Relaxed structures: Pnma CaZrO3(010) on Fd-3m Si(110)

2 cells of CaZrO3(010) on 3 of Si(110), with [001] along [001]; the film is strained by −0.1% and −2.5% in the plane and +0.9% along its normal. The learned potential PET-MAD placed the film on the substrate, for up to three pairs of terminations. DFT then relaxed up to 6 Å on each side of the interface, with the rest of the substrate held and the rest of the film rigid, and the same atoms of each slab alone.

The interface (20 Ca, 6 H, 60 O, 72 Si and 20 Zr atoms), relaxed in r2SCAN+rVV10:
178
Lattice="0 5.431 0 -11.5209 0 0 0 0 56" pbc="T T F"
H -11.513 2.223 6.595
H -7.673 2.223 6.595
H -3.832 2.223 6.595
H -9.589 4.58 6.595
H -5.749 4.58 6.595
H -1.909 4.58 6.595
Si -9.593 0.02 7.81
Si -5.753 0.02 7.81
Si -1.913 0.02 7.81
Si -11.513 1.355 7.811
Si -7.672 1.355 7.811
Si -3.832 1.355 7.811
Si -11.515 2.723 9.711
Si -7.675 2.723 9.711
Si -3.834 2.723 9.711
Si -9.594 4.077 9.709
Si -5.754 4.077 9.709
Si -1.914 4.077 9.709
Si -9.599 0.004 11.624
Si -5.758 0.004 11.624
Si -1.918 0.004 11.624
Si -11.517 1.359 11.623
Si -7.677 1.359 11.623
Si -3.836 1.359 11.623
Si -7.681 2.716 13.538
Si -3.84 2.716 13.538
Si 0 2.716 13.538
Si -9.601 4.073 13.538
Si -5.76 4.073 13.538
Si -1.92 4.073 13.538
Si -9.601 0 15.458
Si -5.76 0 15.458
Si -1.92 0 15.458
Si -7.681 1.358 15.458
Si -3.84 1.358 15.458
Si 0 1.358 15.458
Si -7.681 2.716 17.378
Si -3.84 2.716 17.378
Si 0 2.716 17.378
Si -9.601 4.073 17.378
Si -5.76 4.073 17.378
Si -1.92 4.073 17.378
Si -9.601 0 19.298
Si -5.76 0 19.298
Si -1.92 0 19.298
Si -7.681 1.358 19.298
Si -3.84 1.358 19.298
Si 0 1.358 19.298
Si -7.681 2.716 21.218
Si -3.84 2.716 21.218
Si 0 2.716 21.218
Si -9.601 4.073 21.218
Si -5.76 4.073 21.218
Si -1.92 4.073 21.218
Si -9.601 0 23.139
Si -5.76 0 23.139
Si -1.92 0 23.139
Si -7.681 1.358 23.139
Si -3.84 1.358 23.139
Si 0 1.358 23.139
Si -7.697 2.734 25.028
Si -3.815 2.736 25.018
Si -5.758 4.041 25.034
Si -11.511 2.704 25.084
Si -9.617 4.107 25.121
Si -1.888 4.085 25.076
Si -7.642 1.326 26.882
Si -3.85 1.329 26.863
Si -5.741 5.405 26.931
Si -1.912 0.025 27.008
Si -9.593 0.051 27.09
Si -11.519 1.425 27.072
Si -7.619 2.598 28.786
Si -5.668 4.041 28.833
Si -3.929 2.464 28.864
Si -2.2 4.019 28.854
Si -11.447 2.757 29.022
Si -9.423 4.046 28.967
O -2.669 4.784 30.343
O -5.636 4.818 30.385
O -8.971 4.713 30.498
Zr -4.024 0.771 31.177
Zr -10.031 0.965 31.288
Zr -7.066 3.372 31.3
O -0.147 5.24 31.34
Zr -1.11 3.515 31.45
O -5.526 2.201 31.783
O -2.57 1.968 31.864
O -8.387 1.992 32.022
O -11.168 2.433 32.234
O -4.409 0.154 33.199
O -7.27 4.128 33.246
O -10.05 0.265 33.345
Ca -3.925 3.32 33.295
Ca -0.973 0.832 33.351
Ca -6.772 0.902 33.372
O -1.697 4.105 33.359
Ca -9.59 3.467 33.467
O -5.342 2.422 34.845
O -8.182 1.85 34.946
O -2.46 1.816 34.879
O -11.067 2.507 34.991
Zr -9.954 0.802 35.329
Zr -4.174 0.754 35.306
Zr -7.057 3.506 35.348
Zr -1.328 3.497 35.347
O -8.802 4.544 35.787
O -3.069 4.541 35.843
O -5.925 5.176 35.787
O -0.203 5.198 35.753
Ca -7.404 0.7 37.345
Ca -1.643 0.7 37.345
O -9.722 1.366 37.346
O -3.962 1.366 37.346
O -6.831 2.921 37.347
O -1.07 2.921 37.347
Ca -10.278 3.586 37.347
Ca -4.518 3.586 37.347
O -8.822 4.552 38.896
O -3.062 4.552 38.896
O -5.941 5.176 38.901
O -0.181 5.176 38.901
Zr -9.961 0.792 39.365
Zr -4.2 0.792 39.365
Zr -7.082 3.508 39.365
Zr -1.322 3.508 39.365
O -8.222 1.838 39.83
O -2.461 1.838 39.83
O -11.102 2.463 39.835
O -5.342 2.463 39.835
O -10.197 0.219 41.383
O -4.437 0.219 41.383
Ca -6.757 0.882 41.382
Ca -0.997 0.882 41.382
Ca -9.646 3.429 41.384
Ca -3.885 3.429 41.384
O -7.333 4.093 41.383
O -1.572 4.093 41.383
O -8.221 1.838 42.937
O -2.46 1.838 42.937
O -11.101 2.462 42.933
O -5.341 2.462 42.933
Zr -9.961 0.792 43.401
Zr -4.201 0.792 43.401
Zr -7.081 3.506 43.402
Zr -1.32 3.506 43.402
O -8.819 4.553 43.872
O -3.059 4.553 43.872
O -5.94 5.175 43.869
O -0.179 5.175 43.869
Ca -7.412 0.717 45.402
Ca -1.651 0.717 45.402
O -9.716 1.367 45.403
O -3.956 1.367 45.403
O -6.835 2.933 45.402
O -1.075 2.933 45.402
Ca -10.292 3.583 45.406
Ca -4.532 3.583 45.406
O -8.9 4.495 47.031
O -3.139 4.495 47.031
O -6.02 5.237 47.033
O -0.26 5.237 47.033
Zr -9.955 0.811 47.456
Zr -4.194 0.811 47.456
Zr -7.076 3.489 47.456
Zr -1.315 3.489 47.456
O -8.187 1.784 47.881
O -2.426 1.784 47.881
O -11.068 2.516 47.885
O -5.308 2.516 47.885
Ca -6.715 0.686 49.26
Ca -0.955 0.686 49.26
Ca -9.595 3.614 49.265
Ca -3.834 3.614 49.265
O -10.253 0.289 49.416
O -4.493 0.289 49.416
O -7.37 4.01 49.416
O -1.61 4.01 49.416

The strained slab of Pnma CaZrO3(010) alone (20 Ca, 60 O and 20 Zr atoms), relaxed in r2SCAN+rVV10:
100
Lattice="0 5.431 0 -11.5209 0 0 0 0 32" pbc="T T F"
O -8.828 4.516 6.743
O -3.068 4.516 6.743
O -5.948 5.218 6.742
O -0.188 5.218 6.742
Zr -9.916 0.664 7.22
Zr -4.155 0.664 7.22
Zr -7.035 3.638 7.22
Zr -1.275 3.638 7.22
O -8.327 1.935 7.601
O -2.566 1.935 7.601
O -11.207 2.367 7.6
O -5.447 2.367 7.6
Ca -6.762 0.958 9.039
Ca -1.001 0.958 9.039
Ca -9.641 3.345 9.037
Ca -3.881 3.345 9.037
O -10.161 0.176 9.147
O -4.4 0.176 9.147
O -7.28 4.127 9.147
O -1.519 4.127 9.147
O -8.206 1.855 10.674
O -2.446 1.855 10.674
O -11.086 2.449 10.669
O -5.326 2.449 10.669
Zr -9.944 0.793 11.173
Zr -4.183 0.793 11.173
Zr -7.061 3.51 11.174
Zr -1.3 3.51 11.174
O -8.766 4.581 11.666
O -3.006 4.581 11.666
O -5.888 5.156 11.665
O -0.127 5.156 11.665
Ca -7.379 0.709 13.172
Ca -1.618 0.709 13.172
O -9.697 1.374 13.173
O -3.937 1.374 13.173
O -6.805 2.93 13.174
O -1.045 2.93 13.174
Ca -10.253 3.594 13.174
Ca -4.492 3.594 13.174
O -8.797 4.561 14.723
O -3.037 4.561 14.723
O -5.916 5.185 14.727
O -0.155 5.185 14.727
Zr -9.935 0.801 15.192
Zr -4.175 0.801 15.192
Zr -7.057 3.516 15.191
Zr -1.297 3.516 15.191
O -8.197 1.847 15.657
O -2.436 1.847 15.657
O -11.077 2.471 15.662
O -5.316 2.471 15.662
O -10.172 0.228 17.21
O -4.412 0.228 17.21
Ca -6.732 0.891 17.209
Ca -0.972 0.891 17.209
Ca -9.621 3.438 17.21
Ca -3.86 3.438 17.21
O -7.308 4.101 17.21
O -1.547 4.101 17.21
O -8.195 1.846 18.764
O -2.435 1.846 18.764
O -11.076 2.47 18.76
O -5.316 2.47 18.76
Zr -9.936 0.801 19.228
Zr -4.176 0.801 19.228
Zr -7.056 3.515 19.229
Zr -1.295 3.515 19.229
O -8.794 4.562 19.699
O -3.034 4.562 19.699
O -5.914 5.184 19.696
O -0.154 5.184 19.696
Ca -7.387 0.725 21.229
Ca -1.626 0.725 21.229
O -9.691 1.376 21.229
O -3.93 1.376 21.229
O -6.81 2.942 21.229
O -1.05 2.942 21.229
Ca -10.267 3.591 21.232
Ca -4.506 3.591 21.232
O -8.874 4.503 22.858
O -3.114 4.503 22.858
O -5.995 5.246 22.86
O -0.235 5.246 22.86
Zr -9.93 0.82 23.283
Zr -4.169 0.82 23.283
Zr -7.051 3.497 23.283
Zr -1.29 3.497 23.283
O -8.162 1.792 23.707
O -2.401 1.792 23.707
O -11.043 2.524 23.712
O -5.282 2.524 23.712
Ca -6.69 0.695 25.087
Ca -0.929 0.695 25.087
Ca -9.569 3.623 25.091
Ca -3.809 3.623 25.091
O -10.228 0.298 25.243
O -4.468 0.298 25.243
O -7.345 4.019 25.243
O -1.585 4.019 25.243

The interface (20 Ca, 6 H, 60 O, 72 Si and 20 Zr atoms), relaxed in r2SCAN+rVV10:
178
Lattice="0 5.431 0 -11.5209 0 0 0 0 57.6" pbc="T T F"
H -11.513 2.223 7.123
H -7.673 2.223 7.123
H -3.832 2.223 7.123
H -9.589 4.58 7.123
H -5.749 4.58 7.123
H -1.909 4.58 7.123
Si -9.593 0.02 8.339
Si -5.753 0.02 8.339
Si -1.913 0.02 8.339
Si -11.513 1.355 8.34
Si -7.672 1.355 8.34
Si -3.832 1.355 8.34
Si -11.515 2.723 10.239
Si -7.675 2.723 10.239
Si -3.834 2.723 10.239
Si -9.594 4.077 10.238
Si -5.754 4.077 10.238
Si -1.914 4.077 10.238
Si -9.599 0.004 12.153
Si -5.758 0.004 12.153
Si -1.918 0.004 12.153
Si -11.517 1.359 12.152
Si -7.677 1.359 12.152
Si -3.836 1.359 12.152
Si -7.681 2.716 14.066
Si -3.84 2.716 14.066
Si 0 2.716 14.066
Si -9.601 4.073 14.066
Si -5.76 4.073 14.066
Si -1.92 4.073 14.066
Si -9.601 0 15.987
Si -5.76 0 15.987
Si -1.92 0 15.987
Si -7.681 1.358 15.987
Si -3.84 1.358 15.987
Si 0 1.358 15.987
Si -7.681 2.716 17.907
Si -3.84 2.716 17.907
Si 0 2.716 17.907
Si -9.601 4.073 17.907
Si -5.76 4.073 17.907
Si -1.92 4.073 17.907
Si -9.601 0 19.827
Si -5.76 0 19.827
Si -1.92 0 19.827
Si -7.681 1.358 19.827
Si -3.84 1.358 19.827
Si 0 1.358 19.827
Si -7.681 2.716 21.747
Si -3.84 2.716 21.747
Si 0 2.716 21.747
Si -9.601 4.073 21.747
Si -5.76 4.073 21.747
Si -1.92 4.073 21.747
Si -9.601 0 23.667
Si -5.76 0 23.667
Si -1.92 0 23.667
Si -7.681 1.358 23.667
Si -3.84 1.358 23.667
Si 0 1.358 23.667
Si -5.763 4.074 25.546
Si -7.664 2.662 25.62
Si -3.849 2.747 25.553
Si -0.006 2.741 25.597
Si -9.576 4.051 25.642
Si -1.953 4.132 25.636
Si -2.04 0.197 27.548
Si -11.49 1.298 27.455
Si -7.666 1.25 27.531
Si -5.691 5.372 27.502
Si -4.019 1.639 27.603
Si -9.587 5.345 27.642
Si -5.297 3.473 28.878
Si -1.798 3.91 29.08
Si -11.402 2.605 29.348
Si -7.469 2.573 29.427
Si -9.432 3.908 29.572
Si -3.559 3.179 30.424
O -9.569 4.394 31.184
Ca -8.771 1.002 31.704
Ca -6.055 3.489 31.947
O -3.736 4.074 31.911
Ca -3.083 0.781 31.979
Ca -0.183 3.608 32.023
O -6.706 0.135 32.094
O -0.945 0.217 32.072
O -10.337 1.988 33.269
O -7.505 2.51 33.404
O -4.589 1.859 33.476
O -1.681 2.57 33.512
Zr -6.354 0.793 33.901
Zr -0.557 0.867 33.87
Zr -3.453 3.517 33.998
Zr -9.166 3.489 34.073
O -10.88 4.618 34.335
O -5.169 4.592 34.452
O -8.076 5.162 34.536
O -2.314 5.217 34.459
Ca -0.897 3.647 35.929
Ca -9.554 0.68 36.022
Ca -3.796 0.718 35.971
O -6.103 1.411 36.006
O -0.281 1.417 35.986
O -8.971 2.899 35.963
O -3.206 2.94 35.983
Ca -6.601 3.63 36
O -10.941 4.574 37.528
O -5.181 4.574 37.528
O -8.06 5.198 37.533
O -2.3 5.198 37.533
Zr -6.319 0.815 37.997
Zr -0.559 0.815 37.997
Zr -9.201 3.53 37.997
Zr -3.441 3.53 37.997
O -10.341 1.861 38.462
O -4.58 1.861 38.462
O -7.461 2.485 38.467
O -1.7 2.485 38.467
O -6.556 0.242 40.015
O -0.796 0.242 40.015
Ca -8.876 0.904 40.014
Ca -3.116 0.904 40.014
Ca -6.004 3.452 40.016
Ca -0.244 3.452 40.016
O -9.452 4.115 40.016
O -3.691 4.115 40.016
O -10.34 1.86 41.569
O -4.579 1.86 41.569
O -7.46 2.484 41.565
O -1.699 2.484 41.565
Zr -6.32 0.814 42.034
Zr -0.559 0.814 42.034
Zr -9.2 3.528 42.034
Zr -3.439 3.528 42.034
O -10.938 4.575 42.504
O -5.178 4.575 42.504
O -8.059 5.198 42.501
O -2.298 5.198 42.501
Ca -9.523 0.723 44.051
Ca -3.763 0.723 44.051
O -6.081 1.388 44.053
O -0.32 1.388 44.053
O -8.95 2.944 44.053
O -3.189 2.944 44.053
Ca -6.636 3.608 44.053
Ca -0.876 3.608 44.053
O -10.941 4.574 45.602
O -5.181 4.574 45.602
O -8.06 5.198 45.607
O -2.3 5.198 45.607
Zr -6.331 0.814 46.062
Zr -0.57 0.814 46.062
Zr -9.21 3.525 46.06
Zr -3.449 3.525 46.06
O -10.354 1.867 46.555
O -4.593 1.867 46.555
O -7.473 2.474 46.558
O -1.712 2.474 46.558
O -6.552 0.201 48.084
O -0.792 0.201 48.084
O -9.434 4.138 48.084
O -3.674 4.138 48.084
Ca -8.905 0.964 48.18
Ca -3.145 0.964 48.18
Ca -6.025 3.376 48.183
Ca -0.265 3.376 48.183
O -10.466 1.943 49.633
O -4.706 1.943 49.633
O -7.586 2.392 49.632
O -1.826 2.392 49.632
Zr -6.301 0.685 50.012
Zr -0.54 0.685 50.012
Zr -9.18 3.652 50.012
Zr -3.42 3.652 50.012
O -10.982 4.525 50.471
O -5.221 4.525 50.471
O -8.101 5.242 50.474
O -2.341 5.242 50.474

The strained slab of Pnma CaZrO3(010) alone (20 Ca, 60 O and 20 Zr atoms), relaxed in r2SCAN+rVV10:
100
Lattice="0 5.431 0 -11.5209 0 0 0 0 32" pbc="T T F"
O -6.619 0.353 6.757
O -0.856 0.352 6.757
O -9.497 4.089 6.757
O -3.738 4.09 6.757
Ca -8.837 0.762 6.909
Ca -3.075 0.762 6.909
Ca -5.957 3.681 6.907
Ca -0.196 3.68 6.908
O -10.31 1.854 8.285
O -4.549 1.854 8.285
O -7.43 2.588 8.284
O -1.671 2.586 8.282
Zr -6.32 0.881 8.714
Zr -0.559 0.881 8.714
Zr -9.2 3.561 8.714
Zr -3.44 3.561 8.714
O -11.023 4.566 9.143
O -5.263 4.567 9.143
O -8.143 5.307 9.144
O -2.382 5.305 9.145
Ca -9.541 0.784 10.767
Ca -3.781 0.783 10.767
O -6.089 1.439 10.76
O -0.328 1.44 10.76
O -8.968 3.003 10.761
O -3.207 3.003 10.76
Ca -6.661 3.659 10.766
Ca -0.901 3.66 10.766
O -10.952 4.623 12.3
O -5.191 4.623 12.3
O -8.07 5.247 12.305
O -2.31 5.247 12.305
Zr -6.33 0.864 12.769
Zr -0.569 0.864 12.769
Zr -9.212 3.579 12.768
Zr -3.451 3.579 12.768
O -10.351 1.91 13.234
O -4.591 1.91 13.234
O -7.471 2.534 13.239
O -1.711 2.534 13.239
O -6.566 0.291 14.787
O -0.806 0.291 14.787
Ca -8.887 0.953 14.786
Ca -3.126 0.953 14.786
Ca -6.015 3.501 14.787
Ca -0.254 3.501 14.787
O -9.462 4.164 14.787
O -3.702 4.164 14.787
O -10.35 1.909 16.341
O -4.59 1.909 16.341
O -7.47 2.533 16.337
O -1.71 2.533 16.337
Zr -6.33 0.863 16.805
Zr -0.57 0.863 16.805
Zr -9.21 3.577 16.806
Zr -3.45 3.577 16.806
O -10.949 4.624 17.276
O -5.188 4.624 17.276
O -8.069 5.247 17.273
O -2.309 5.247 17.273
Ca -9.534 0.772 18.823
Ca -3.773 0.772 18.823
O -6.091 1.437 18.824
O -0.331 1.437 18.824
O -8.96 2.993 18.825
O -3.2 2.993 18.825
Ca -6.647 3.657 18.825
Ca -0.886 3.657 18.825
O -10.952 4.623 20.374
O -5.191 4.623 20.374
O -8.07 5.247 20.379
O -2.31 5.247 20.379
Zr -6.341 0.863 20.833
Zr -0.581 0.863 20.833
Zr -9.22 3.574 20.831
Zr -3.46 3.574 20.831
O -10.364 1.916 21.327
O -4.604 1.916 21.327
O -7.483 2.523 21.33
O -1.723 2.523 21.33
O -6.563 0.25 22.855
O -0.802 0.25 22.855
O -9.445 4.187 22.855
O -3.685 4.187 22.855
Ca -8.916 1.013 22.952
Ca -3.155 1.013 22.952
Ca -6.036 3.425 22.955
Ca -0.275 3.425 22.955
O -10.476 1.992 24.405
O -4.716 1.992 24.405
O -7.597 2.441 24.404
O -1.836 2.441 24.404
Zr -6.311 0.734 24.783
Zr -0.551 0.734 24.783
Zr -9.191 3.701 24.783
Zr -3.43 3.701 24.783
O -10.992 4.574 25.243
O -5.232 4.574 25.243
O -8.112 5.291 25.246
O -2.352 5.291 25.246
